Relaxed surfaces of La3MgN (Pm-3m)

Miller indices refer to the conventional cell with roughly a = 5.1 Å. A slab's termination, or an adsorbate's site, needn't be the most stable one. Unless it was free, the lattice is the bulk crystal's, which may come from another functional.

A (100) slab (9 La, 3 Mg and 3 N atoms), relaxed in PBEsol with the first 5 atoms held:
15
Lattice="5.1004 0 0 0 5.1004 0 0 0 28.3911" pbc="T T F"
Mg 0 0 12.92
La 2.55 2.55 12.92
La 2.55 0 15.471
La 0 2.55 15.471
N 2.55 2.55 15.471
La 2.55 2.55 8.025
Mg 0 0 8.16
N 2.55 2.55 10.277
La 2.55 0 10.434
La 0 2.55 10.434
La 2.55 2.55 17.999
Mg 0 0 18.086
N 2.55 2.55 20.453
La 2.55 0 20.667
La 0 2.55 20.667

A (111) slab (30 La, 10 Mg and 10 N atoms), relaxed in PBEsol:
50
Lattice="7.2131 0 0 0 12.4935 0 0 0 30.3637" pbc="T T F"
La 0 10.306 9.225
La 1.894 1.127 9.261
La 5.319 1.127 9.261
La 1.71 7.291 9.416
La 5.503 7.291 9.416
Mg 3.607 10.363 9.425
La 3.607 4.105 9.486
Mg 0 4.202 9.48
N 0 0.013 9.582
N 0 8.238 10.73
N 3.607 2.17 10.782
Mg 0 0.003 11.879
La 3.607 0.04 12.237
Mg 3.607 6.244 12.232
La 1.821 9.326 12.236
La 5.392 9.326 12.236
La 1.807 3.182 12.318
La 5.406 3.182 12.318
La 0 6.204 12.334
N 3.607 10.395 13.672
N 0 4.179 13.807
La 1.793 11.462 15.07
La 5.42 11.462 15.07
La 0 2.082 15.182
Mg 3.607 2.082 15.182
Mg 0 8.329 15.182
La 3.607 8.329 15.182
La 1.793 5.196 15.293
La 5.42 5.196 15.293
N 0 12.479 16.557
N 3.607 6.263 16.692
La 1.807 0.982 18.046
La 5.406 0.982 18.046
La 0 10.454 18.03
La 3.607 4.124 18.127
La 1.821 7.332 18.128
La 5.392 7.332 18.128
Mg 3.607 10.414 18.132
Mg 0 4.161 18.484
N 3.607 1.995 19.582
N 0 8.42 19.634
N 0 4.151 20.781
La 3.607 0.059 20.878
Mg 3.607 6.295 20.939
La 1.71 9.367 20.948
La 5.503 9.367 20.948
Mg 0 12.456 20.884
La 1.894 3.038 21.103
La 5.319 3.038 21.103
La 0 6.352 21.139

A (211) slab (18 La, 6 Mg and 6 N atoms), relaxed in PBEsol:
30
Lattice="7.2131 0 0 0 8.8342 0 0 0 28.1335" pbc="T T F"
La 5.837 8.379 7.882
Mg 7.089 2.846 9.009
La 3.465 2.893 8.972
N 7.073 7.275 9.132
La 1.91 6.092 9.54
La 5.51 5.705 10.182
N 3.445 4.361 10.663
Mg 3.736 8.797 10.933
La 0.126 0.067 11.076
La 5.337 2.843 12.003
La 1.691 3.11 12.034
La 3.454 5.924 12.968
N 0.006 1.542 13.084
Mg 7.175 5.914 13.084
La 1.852 0.071 14.052
La 5.459 8.763 14.082
Mg 3.568 2.921 15.049
N 3.613 7.292 15.049
La 7.06 2.91 15.165
La 5.297 5.724 16.1
La 1.73 5.991 16.13
La 3.732 8.767 17.058
Mg 0.13 0.037 17.201
N 7.052 4.473 17.471
La 1.903 3.129 17.952
La 5.516 2.742 18.594
N 3.467 1.559 19.001
Mg 3.483 5.988 19.125
La 7.072 5.941 19.162
La 2.231 0.455 20.252

A (210) slab (36 La, 12 Mg and 12 N atoms), relaxed in PBEsol:
60
Lattice="10.2009 0 0 0 11.4049 0 0 0 29.3259" pbc="T T F"
La 2.588 5.402 7.945
Mg 10.14 11.4 8.131
La 5.365 3.408 8.752
La 9.834 3.494 8.871
N 2.893 3.584 9.009
La 7.563 9.019 9.121
La 2.641 9.28 9.087
N 7.642 3.367 9.293
La 2.562 1.292 9.964
La 7.613 1.107 10.226
Mg 0.135 6.869 10.154
Mg 4.958 6.868 10.198
N 7.597 10.09 11.056
N 2.561 10.298 11.087
La 0.009 10.251 11.177
La 2.574 4.573 11.342
La 7.605 4.805 11.269
La 5.065 10.264 11.361
Mg 5.11 2.317 12.336
Mg 10.188 2.312 12.293
La 2.53 7.993 12.435
La 7.68 8.009 12.541
La 2.514 0.083 13.42
La 7.664 11.374 13.51
La 0.007 5.698 13.603
N 2.532 5.732 13.58
La 5.075 5.718 13.604
N 7.643 5.717 13.587
La 7.651 3.4 14.6
La 2.551 3.443 14.726
Mg 5.097 9.118 14.675
Mg 10.198 9.13 14.651
N 2.542 1.126 15.738
La 5.107 1.145 15.723
N 7.632 1.111 15.746
La 10.176 1.125 15.722
La 2.563 6.874 15.816
La 7.614 6.76 15.906
La 2.58 10.239 16.784
La 7.63 10.254 16.891
Mg 0.009 4.526 16.989
Mg 5.088 4.53 17.033
La 7.675 2.27 17.984
La 10.166 7.984 17.965
La 2.504 2.038 18.057
La 5.109 7.997 18.148
N 7.662 7.95 18.239
N 2.496 8.158 18.269
La 2.513 5.736 19.1
Mg 10.059 11.38 19.128
Mg 5.236 11.379 19.172
La 7.663 5.551 19.362
N 2.542 3.476 20.033
La 7.742 8.968 20.239
La 2.462 9.229 20.205
N 7.993 3.259 20.317
La 4.733 3.349 20.455
La 0.264 3.435 20.574
Mg 5.04 6.848 21.194
La 7.688 1.441 21.381
